Relaxed structures from a DFT study of W on Ir's site at the intrinsic stacking fault on (111) in Ir (Fm-3m)

They can include metastable forms and reference structures, such as a clean host or a free molecule. Learned potentials proposed many of the starting structures, and made any amorphous part.

A guest at one site (Ir131W), relaxed in r2SCAN:
132
Lattice="8.1569 -4.7094 0 0 9.4187 0 0 0 24.4309" pbc="T T T"
Ir 5.438 -3.139 2.213
Ir 1.359 -0.784 2.215
Ir 4.082 -0.787 2.218
Ir 6.797 -0.785 2.213
Ir 0.001 1.569 2.215
Ir 2.718 1.569 2.215
Ir 5.438 1.57 2.213
Ir 1.359 3.928 2.218
Ir 4.079 3.924 2.213
Ir 6.794 3.923 2.218
Ir 0 6.279 2.213
Ir 2.719 6.279 2.213
Ir 6.799 -3.924 4.434
Ir 2.718 -1.568 4.434
Ir 5.437 -1.569 4.433
Ir 1.359 0.785 4.441
Ir 4.077 0.785 4.434
Ir 6.797 0.785 4.434
Ir 0.001 3.138 4.434
Ir 2.718 3.138 4.434
Ir 5.439 3.14 4.433
Ir 1.359 5.493 4.433
Ir 4.078 5.494 4.434
Ir 0.001 7.851 4.434
Ir 6.783 -2.346 6.634
Ir 4.093 2.363 6.634
Ir 1.359 7.048 6.634
Ir 4.075 -2.354 6.661
Ir 0.002 0.001 6.667
Ir 2.717 0.001 6.667
Ir 5.435 0.002 6.661
Ir 1.359 2.352 6.667
Ir 6.8 2.356 6.661
Ir -0.001 4.706 6.661
Ir 2.72 4.706 6.661
Ir 5.44 4.712 6.661
Ir 5.44 -3.137 8.873
Ir 1.359 -0.769 8.903
Ir 4.081 -0.786 8.874
Ir 6.796 -0.788 8.873
Ir 0.014 1.562 8.903
Ir 2.705 1.562 8.903
Ir 5.435 1.572 8.873
Ir 1.359 3.927 8.874
Ir 4.079 3.921 8.873
Ir 6.795 3.923 8.874
Ir 0.003 6.28 8.873
Ir 2.716 6.28 8.873
Ir 6.806 -3.927 11.088
Ir 2.717 -1.561 11.088
Ir 5.439 -1.57 11.087
W 1.359 0.785 11.122
Ir 4.07 0.782 11.088
Ir 6.797 0.785 11.089
Ir 0.007 3.134 11.088
Ir 2.712 3.134 11.088
Ir 5.437 3.139 11.087
Ir 1.359 5.495 11.087
Ir 4.078 5.494 11.089
Ir 0.002 7.858 11.088
Ir 8.145 -3.133 13.305
Ir 4.083 -0.788 13.34
Ir 6.799 -0.783 13.333
Ir 2.731 1.576 13.305
Ir 5.439 1.568 13.333
Ir 8.155 1.57 13.333
Ir 1.359 3.93 13.34
Ir 4.077 3.926 13.333
Ir 6.793 3.922 13.34
Ir 2.721 6.279 13.333
Ir 5.437 6.277 13.333
Ir 1.359 8.62 13.305
Ir 2.723 -1.566 15.548
Ir 5.442 -1.572 15.55
Ir 1.359 0.785 15.543
Ir 4.077 0.78 15.548
Ir 6.797 0.785 15.548
Ir 0.005 3.141 15.548
Ir 2.714 3.141 15.548
Ir 5.434 3.137 15.55
Ir 8.153 3.143 15.548
Ir 1.359 5.499 15.55
Ir 4.078 5.494 15.548
Ir 6.799 5.489 15.548
Ir 4.08 -2.355 17.764
Ir 6.798 -2.355 17.762
Ir 0 0 17.759
Ir 2.718 0 17.759
Ir 5.439 -0.001 17.764
Ir 1.359 2.354 17.759
Ir 4.077 2.354 17.762
Ir 6.796 2.354 17.764
Ir 0 4.711 17.764
Ir 2.719 4.711 17.764
Ir 5.437 4.709 17.764
Ir 1.359 7.065 17.762
Ir 5.437 -3.139 19.985
Ir 1.359 -0.784 19.986
Ir 4.078 -0.785 19.986
Ir 6.796 -0.785 19.985
Ir 0.001 1.569 19.986
Ir 2.718 1.569 19.986
Ir 5.439 1.571 19.985
Ir 1.359 3.924 19.986
Ir 4.08 3.925 19.985
Ir 6.798 3.925 19.986
Ir 0.001 6.278 19.985
Ir 2.718 6.278 19.985
Ir 6.798 -3.924 22.206
Ir 2.719 -1.57 22.206
Ir 5.438 -1.57 22.207
Ir 1.359 0.785 22.203
Ir 4.078 0.785 22.206
Ir 6.797 0.785 22.206
Ir 0 3.139 22.206
Ir 2.719 3.139 22.206
Ir 5.438 3.14 22.207
Ir 1.359 5.494 22.207
Ir 4.078 5.494 22.206
Ir 0 7.849 22.206
Ir 4.078 -2.355 24.425
Ir 6.798 -2.355 24.425
Ir 0.001 0.001 24.426
Ir 2.718 0.001 24.426
Ir 5.438 0 24.425
Ir 1.359 2.353 24.426
Ir 4.078 2.355 24.425
Ir 6.797 2.355 24.425
Ir 0 4.709 24.425
Ir 2.719 4.709 24.425
Ir 5.438 4.709 24.425
Ir 1.359 7.064 24.425

A guest at one site (Ir131W), relaxed in r2SCAN:
132
Lattice="8.1569 -4.7094 0 0 9.4187 0 0 0 24.4309" pbc="T T T"
Ir 5.438 -3.14 2.215
Ir 1.36 -0.785 2.212
Ir 4.078 -0.785 2.212
Ir 6.797 -0.785 2.214
Ir 0 1.57 2.212
Ir 2.719 1.57 2.219
Ir 5.437 1.57 2.212
Ir 1.36 3.924 2.212
Ir 4.078 3.924 2.212
Ir 6.798 3.925 2.214
Ir 0 6.279 2.215
Ir 2.719 6.279 2.214
Ir 6.8 -3.922 4.436
Ir 5.435 -1.568 4.436
Ir 8.146 -1.564 4.414
Ir 1.362 0.786 4.438
Ir 4.076 0.786 4.438
Ir 6.795 0.787 4.436
Ir 2.719 3.137 4.438
Ir 5.448 3.146 4.414
Ir 1.359 5.491 4.436
Ir 4.079 5.491 4.436
Ir 2.719 7.837 4.414
Ir 0.003 7.85 4.436
Ir 6.796 -2.353 6.66
Ir 2.719 0.009 6.67
Ir 5.442 -0.002 6.658
Ir 8.155 0 6.66
Ir 1.367 2.35 6.67
Ir 4.071 2.35 6.67
Ir 6.798 2.357 6.66
Ir 2.719 4.714 6.658
Ir 5.44 4.709 6.66
Ir 8.153 4.707 6.658
Ir 1.361 7.062 6.66
Ir 4.077 7.062 6.66
Ir 5.438 -3.14 8.875
Ir 1.373 -0.765 8.875
Ir 4.065 -0.765 8.875
Ir 6.798 -0.785 8.872
Ir 0.024 1.571 8.875
W 2.719 1.57 8.906
Ir 5.414 1.571 8.875
Ir 1.37 3.903 8.875
Ir 4.068 3.903 8.875
Ir 6.797 3.924 8.872
Ir 0 6.279 8.875
Ir 2.719 6.28 8.872
Ir 5.439 -1.571 11.084
Ir 8.154 -1.568 11.095
Ir 1.35 0.78 11.078
Ir 4.088 0.78 11.078
Ir 6.799 0.784 11.084
Ir 5.44 3.141 11.095
Ir 8.156 3.138 11.084
Ir 2.719 3.15 11.078
Ir 1.359 5.496 11.084
Ir 4.079 5.496 11.084
Ir 6.796 5.494 11.084
Ir 2.719 7.846 11.095
Ir 5.438 -3.14 13.333
Ir 8.153 -3.136 13.337
Ir 4.078 -0.79 13.337
Ir 6.796 -0.784 13.336
Ir 2.719 1.57 13.328
Ir 5.442 1.573 13.337
Ir 1.355 3.926 13.337
Ir 4.083 3.926 13.337
Ir 6.799 3.925 13.336
Ir 0 6.279 13.333
Ir 2.719 6.277 13.336
Ir 1.36 8.629 13.337
Ir 6.799 -3.923 15.546
Ir 5.436 -1.569 15.546
Ir 1.361 0.786 15.544
Ir 4.077 0.786 15.544
Ir 6.796 0.786 15.546
Ir 2.719 3.138 15.544
Ir 1.359 5.493 15.546
Ir 4.079 5.493 15.546
Ir 0.002 7.85 15.546
Ir 2.719 -1.57 15.556
Ir 0 3.14 15.556
Ir 5.438 3.14 15.556
Ir 4.079 -2.355 17.763
Ir 6.797 -2.355 17.763
Ir 0 0 17.761
Ir 2.719 0.001 17.763
Ir 5.438 0 17.761
Ir 1.36 2.354 17.763
Ir 4.077 2.354 17.763
Ir 6.798 2.354 17.763
Ir 0 4.71 17.763
Ir 2.719 4.709 17.761
Ir 5.438 4.71 17.763
Ir 1.359 7.064 17.763
Ir 5.438 -3.14 19.985
Ir 1.36 -0.785 19.987
Ir 4.078 -0.785 19.987
Ir 6.797 -0.785 19.987
Ir 0 1.57 19.987
Ir 2.719 1.57 19.985
Ir 5.438 1.57 19.987
Ir 1.36 3.924 19.987
Ir 4.078 3.924 19.987
Ir 6.798 3.925 19.987
Ir 0 6.279 19.985
Ir 2.719 6.279 19.987
Ir 6.798 -3.924 22.206
Ir 2.719 -1.57 22.205
Ir 5.438 -1.57 22.206
Ir 1.36 0.785 22.204
Ir 4.078 0.785 22.204
Ir 6.797 0.785 22.206
Ir 0 3.14 22.205
Ir 2.719 3.139 22.204
Ir 5.438 3.14 22.205
Ir 1.36 5.494 22.206
Ir 4.078 5.494 22.206
Ir 0 7.849 22.206
Ir 4.078 -2.355 24.423
Ir 6.797 -2.354 24.423
Ir 2.719 0.001 24.425
Ir 5.439 -0.001 24.428
Ir 1.36 2.354 24.425
Ir 4.078 2.354 24.425
Ir 6.798 2.355 24.423
Ir 0 4.71 24.423
Ir 2.719 4.711 24.428
Ir 5.438 4.71 24.423
Ir 8.155 4.709 24.428
Ir 1.36 7.064 24.423

A guest at one site (Ir131W), relaxed in r2SCAN:
132
Lattice="8.1569 -4.7094 0 0 9.4187 0 0 0 24.4309" pbc="T T T"
Ir 0 0 -0.002
Ir 5.426 -3.133 2.193
Ir 1.357 -0.784 2.217
Ir 4.076 -0.782 2.216
Ir 6.797 -0.788 2.216
Ir 0 1.567 2.217
Ir 2.731 1.576 2.193
Ir 5.441 1.571 2.216
Ir 1.36 3.921 2.216
Ir 4.081 3.927 2.216
Ir 6.8 3.926 2.217
Ir 0 6.266 2.193
Ir 2.716 6.28 2.216
Ir 6.806 -3.929 4.446
Ir 2.724 -1.573 4.433
Ir 5.435 -1.571 4.435
Ir 1.351 0.78 4.446
Ir 4.078 0.788 4.435
Ir 6.8 0.783 4.435
Ir 0 3.145 4.433
Ir 2.722 3.138 4.435
Ir 5.433 3.137 4.433
Ir 1.357 5.493 4.435
Ir 4.078 5.497 4.435
Ir 0 7.858 4.446
Ir 4.078 -2.354 6.659
Ir 6.806 -2.372 6.659
W 0 0 6.655
Ir 2.7 0.001 6.659
Ir 5.438 0 6.659
Ir 1.351 2.338 6.659
Ir 4.079 2.355 6.659
Ir 6.808 2.371 6.659
Ir 0 4.709 6.659
Ir 2.719 4.709 6.659
Ir 5.457 4.71 6.659
Ir 1.349 7.08 6.659
Ir 5.434 -3.137 8.874
Ir 1.347 -0.778 8.86
Ir 4.077 -0.787 8.873
Ir 6.799 -0.785 8.873
Ir 0 1.556 8.86
Ir 2.723 1.572 8.874
Ir 5.437 1.572 8.873
Ir 1.357 3.924 8.873
Ir 4.079 3.923 8.873
Ir 6.81 3.932 8.86
Ir 0 6.274 8.874
Ir 2.72 6.281 8.873
Ir 6.799 -3.925 11.085
Ir 2.73 -1.576 11.114
Ir 5.441 -1.57 11.086
Ir 1.358 0.784 11.085
Ir 4.076 0.782 11.086
Ir 6.796 0.788 11.086
Ir 2.716 3.139 11.086
Ir 5.427 3.133 11.114
Ir 0 3.152 11.114
Ir 1.36 5.497 11.086
Ir 4.081 5.492 11.086
Ir 0 7.85 11.085
Ir 5.436 -3.139 13.336
Ir 1.36 -0.785 13.332
Ir 4.079 -0.784 13.338
Ir 6.797 -0.785 13.338
Ir 0 1.571 13.332
Ir 2.72 1.571 13.336
Ir 5.438 1.569 13.338
Ir 1.36 3.924 13.338
Ir 4.078 3.925 13.338
Ir 6.796 3.924 13.332
Ir 0 6.277 13.336
Ir 2.719 6.279 13.338
Ir 6.799 -3.925 15.547
Ir 5.438 -1.57 15.549
Ir 1.358 0.784 15.547
Ir 4.078 0.785 15.549
Ir 6.798 0.785 15.549
Ir 2.719 3.139 15.549
Ir 1.359 5.494 15.549
Ir 4.079 5.494 15.549
Ir 0 7.851 15.547
Ir 2.719 -1.57 15.55
Ir 0 3.14 15.55
Ir 5.438 3.139 15.55
Ir 4.078 -2.355 17.763
Ir 6.798 -2.355 17.764
Ir 0 0 17.761
Ir 2.718 0 17.764
Ir 5.438 0 17.761
Ir 1.359 2.354 17.764
Ir 4.079 2.355 17.763
Ir 6.798 2.355 17.764
Ir 0 4.709 17.763
Ir 2.719 4.709 17.761
Ir 5.439 4.71 17.764
Ir 1.359 7.065 17.764
Ir 5.437 -3.139 19.985
Ir 1.359 -0.784 19.986
Ir 4.079 -0.785 19.987
Ir 6.797 -0.784 19.987
Ir 0 1.569 19.986
Ir 2.719 1.57 19.985
Ir 5.438 1.57 19.987
Ir 1.359 3.925 19.987
Ir 4.078 3.924 19.987
Ir 6.798 3.925 19.986
Ir 0 6.279 19.985
Ir 2.719 6.279 19.987
Ir 6.798 -3.925 22.205
Ir 2.721 -1.571 22.208
Ir 5.437 -1.57 22.203
Ir 1.358 0.784 22.205
Ir 4.079 0.786 22.203
Ir 6.798 0.784 22.203
Ir 0 3.142 22.208
Ir 2.72 3.14 22.203
Ir 5.436 3.139 22.208
Ir 1.359 5.493 22.203
Ir 4.078 5.495 22.203
Ir 0 7.85 22.205
Ir 4.077 -2.354 24.424
Ir 6.798 -2.355 24.422
Ir 2.718 0 24.422
Ir 5.438 0 24.425
Ir 1.359 2.354 24.422
Ir 4.08 2.355 24.424
Ir 6.798 2.355 24.422
Ir 0 4.708 24.424
Ir 2.719 4.709 24.425
Ir 5.438 4.709 24.422
Ir 1.359 7.064 24.422

A guest at one site (Ir131W), relaxed in r2SCAN:
132
Lattice="8.1569 -4.7094 0 0 9.4187 0 0 0 24.4309" pbc="T T T"
Ir 2.719 0.009 0.007
Ir 1.367 2.35 0.007
Ir 4.071 2.35 0.007
Ir 5.438 -3.14 2.215
Ir 1.369 -0.768 2.215
Ir 4.068 -0.768 2.215
Ir 6.798 -0.785 2.216
Ir 0.02 1.57 2.215
W 2.719 1.57 2.215
Ir 5.418 1.57 2.215
Ir 1.369 3.907 2.215
Ir 4.069 3.907 2.215
Ir 6.797 3.924 2.216
Ir 0 6.279 2.215
Ir 2.719 6.279 2.216
Ir 5.44 -1.569 4.435
Ir 8.152 -1.567 4.436
Ir 1.367 0.789 4.423
Ir 4.07 0.789 4.423
Ir 6.798 0.782 4.435
Ir 2.719 3.13 4.423
Ir 5.442 3.142 4.436
Ir 8.154 3.141 4.435
Ir 1.362 5.496 4.435
Ir 4.076 5.496 4.435
Ir 6.797 5.491 4.435
Ir 2.719 7.844 4.436
Ir 4.079 -2.351 6.658
Ir 6.801 -2.357 6.658
Ir 2.719 0.002 6.657
Ir 5.45 -0.007 6.682
Ir 1.362 2.353 6.657
Ir 4.076 2.353 6.657
Ir 6.794 2.353 6.658
Ir 0.003 4.708 6.658
Ir 2.719 4.723 6.682
Ir 5.434 4.708 6.658
Ir 8.145 4.702 6.682
Ir 1.359 7.068 6.658
Ir 5.438 -3.14 8.875
Ir 1.36 -0.784 8.877
Ir 4.078 -0.784 8.877
Ir 6.799 -0.786 8.877
Ir 0.001 1.57 8.877
Ir 2.719 1.57 8.869
Ir 5.437 1.57 8.877
Ir 1.36 3.924 8.877
Ir 4.078 3.924 8.877
Ir 6.796 3.923 8.877
Ir 0 6.279 8.875
Ir 2.719 6.281 8.877
Ir 6.797 -3.925 11.09
Ir 5.439 -1.569 11.09
Ir 8.155 -1.569 11.086
Ir 1.361 0.786 11.087
Ir 4.077 0.786 11.087
Ir 6.797 0.784 11.09
Ir 2.719 3.138 11.087
Ir 5.44 3.141 11.086
Ir 1.36 5.495 11.09
Ir 4.078 5.495 11.09
Ir -0.001 7.849 11.09
Ir 2.719 7.847 11.086
Ir 5.438 -3.14 13.334
Ir 1.359 -0.785 13.334
Ir 4.079 -0.785 13.334
Ir 6.797 -0.784 13.336
Ir 0 1.569 13.334
Ir 2.719 1.57 13.331
Ir 5.438 1.569 13.334
Ir 1.36 3.925 13.334
Ir 4.078 3.925 13.334
Ir 6.798 3.925 13.336
Ir 0 6.279 13.334
Ir 2.719 6.278 13.336
Ir 6.797 -3.925 15.547
Ir 2.719 -1.57 15.547
Ir 5.438 -1.57 15.547
Ir 1.36 0.785 15.546
Ir 4.078 0.785 15.546
Ir 6.798 0.785 15.547
Ir 0 3.14 15.547
Ir 2.719 3.139 15.546
Ir 5.438 3.14 15.547
Ir 1.359 5.494 15.547
Ir 4.078 5.494 15.547
Ir 0 7.849 15.547
Ir 6.797 -2.354 17.759
Ir 2.719 0.001 17.761
Ir 5.44 -0.001 17.764
Ir 8.156 0 17.759
Ir 1.36 2.354 17.761
Ir 4.078 2.354 17.761
Ir 6.798 2.356 17.759
Ir 2.719 4.712 17.764
Ir 5.439 4.709 17.759
Ir 8.155 4.708 17.764
Ir 1.36 7.063 17.759
Ir 4.078 7.063 17.759
Ir 5.438 -3.14 19.985
Ir 1.36 -0.785 19.983
Ir 4.078 -0.785 19.983
Ir 6.796 -0.784 19.984
Ir 0 1.57 19.983
Ir 2.719 1.57 19.99
Ir 5.438 1.57 19.983
Ir 1.36 3.924 19.983
Ir 4.078 3.924 19.983
Ir 6.799 3.925 19.984
Ir 0 6.279 19.985
Ir 2.719 6.278 19.984
Ir 6.8 -3.922 22.207
Ir 5.435 -1.568 22.207
Ir 8.145 -1.563 22.183
Ir 1.362 0.786 22.208
Ir 4.076 0.786 22.208
Ir 6.795 0.787 22.207
Ir 2.719 3.136 22.208
Ir 5.45 3.146 22.183
Ir 1.359 5.491 22.207
Ir 4.079 5.491 22.207
Ir 2.719 7.835 22.183
Ir 0.003 7.85 22.207
Ir 6.798 -2.352 24.426
Ir 5.442 -0.003 24.425
Ir 8.155 -0.002 24.426
Ir 6.797 2.357 24.426
Ir 2.719 4.715 24.425
Ir 5.44 4.708 24.426
Ir 8.152 4.707 24.425
Ir 1.362 7.063 24.426
Ir 4.076 7.063 24.426

A guest at one site (Ir131W), relaxed in r2SCAN:
132
Lattice="8.1569 -4.7094 0 0 9.4187 0 0 0 24.4309" pbc="T T T"
Ir 5.434 -3.137 2.216
Ir 1.351 -0.78 2.203
Ir 4.078 -0.788 2.215
Ir 6.8 -0.784 2.215
Ir 0 1.56 2.203
Ir 2.723 1.572 2.216
Ir 5.436 1.572 2.215
Ir 1.357 3.925 2.215
Ir 4.079 3.922 2.215
Ir 6.806 3.929 2.203
Ir 0 6.274 2.216
Ir 2.721 6.281 2.215
Ir 6.8 -3.926 4.433
Ir 5.441 -1.571 4.434
Ir 1.357 0.784 4.433
Ir 4.076 0.782 4.434
Ir 6.797 0.788 4.434
Ir 2.715 3.138 4.434
Ir 1.36 5.498 4.434
Ir 4.081 5.492 4.434
Ir 0 7.852 4.433
Ir 2.731 -1.577 4.458
Ir 5.426 3.133 4.458
Ir 0 3.154 4.458
Ir 4.079 -2.355 6.661
Ir 6.798 -2.355 6.662
Ir 0 0 6.655
Ir 2.719 0 6.662
Ir 5.438 0 6.66
Ir 1.359 2.354 6.662
Ir 4.078 2.355 6.661
Ir 6.797 2.355 6.662
Ir 0 4.71 6.661
Ir 2.719 4.709 6.66
Ir 5.438 4.709 6.662
Ir 1.359 7.064 6.662
Ir 5.436 -3.138 8.871
Ir 1.359 -0.784 8.875
Ir 4.079 -0.785 8.877
Ir 6.798 -0.784 8.877
Ir 0 1.569 8.875
Ir 2.721 1.571 8.871
Ir 5.437 1.57 8.877
Ir 1.359 3.925 8.877
Ir 4.078 3.924 8.877
Ir 6.798 3.925 8.875
Ir 0 6.277 8.871
Ir 2.72 6.279 8.877
Ir 6.798 -3.925 11.088
Ir 2.718 -1.569 11.089
Ir 5.438 -1.57 11.088
Ir 1.359 0.784 11.088
Ir 4.078 0.785 11.088
Ir 6.798 0.785 11.088
Ir 0 3.138 11.089
Ir 2.719 3.139 11.088
Ir 5.439 3.14 11.089
Ir 1.359 5.494 11.088
Ir 4.079 5.494 11.088
Ir 0 7.85 11.088
Ir 5.439 -3.14 13.332
Ir 1.359 -0.784 13.334
Ir 4.078 -0.785 13.334
Ir 6.798 -0.785 13.334
Ir 0 1.569 13.334
Ir 2.718 1.569 13.332
Ir 5.438 1.57 13.334
Ir 1.359 3.924 13.334
Ir 4.079 3.924 13.334
Ir 6.798 3.925 13.334
Ir 0 6.28 13.332
Ir 2.719 6.279 13.334
Ir 6.798 -3.925 15.547
Ir 2.721 -1.571 15.55
Ir 5.437 -1.57 15.544
Ir 1.359 0.784 15.547
Ir 4.079 0.785 15.544
Ir 6.798 0.784 15.544
Ir 0 3.142 15.55
Ir 2.72 3.14 15.544
Ir 5.436 3.138 15.55
Ir 1.359 5.494 15.544
Ir 4.078 5.495 15.544
Ir 0 7.85 15.547
Ir 4.078 -2.355 17.76
Ir 6.797 -2.355 17.759
Ir 0 0 17.766
Ir 2.719 0 17.759
Ir 5.438 0 17.761
Ir 1.359 2.354 17.759
Ir 4.079 2.355 17.76
Ir 6.798 2.355 17.759
Ir 0 4.709 17.76
Ir 2.719 4.709 17.761
Ir 5.438 4.71 17.759
Ir 1.359 7.064 17.759
Ir 5.426 -3.133 19.964
Ir 1.357 -0.784 19.989
Ir 4.076 -0.782 19.987
Ir 6.797 -0.788 19.987
Ir 0 1.567 19.989
Ir 2.731 1.577 19.964
Ir 5.441 1.571 19.987
Ir 1.36 3.921 19.987
Ir 4.081 3.927 19.987
Ir 6.8 3.926 19.989
Ir 0 6.265 19.964
Ir 2.715 6.28 19.987
Ir 6.806 -3.929 22.218
Ir 2.723 -1.572 22.205
Ir 5.436 -1.572 22.206
Ir 1.351 0.78 22.218
Ir 4.078 0.788 22.206
Ir 6.8 0.784 22.206
Ir 0 3.145 22.205
Ir 2.721 3.138 22.206
Ir 5.434 3.137 22.205
Ir 1.357 5.493 22.206
Ir 4.079 5.497 22.206
Ir 0 7.858 22.218
Ir 4.078 -2.355 24.426
Ir 6.807 -2.372 24.426
W 0 0 24.426
Ir 2.699 0 24.426
Ir 5.438 0 24.426
Ir 1.35 2.338 24.426
Ir 4.078 2.355 24.426
Ir 6.807 2.372 24.426
Ir 0 4.709 24.426
Ir 2.719 4.709 24.426
Ir 5.457 4.709 24.426
Ir 1.35 7.081 24.426
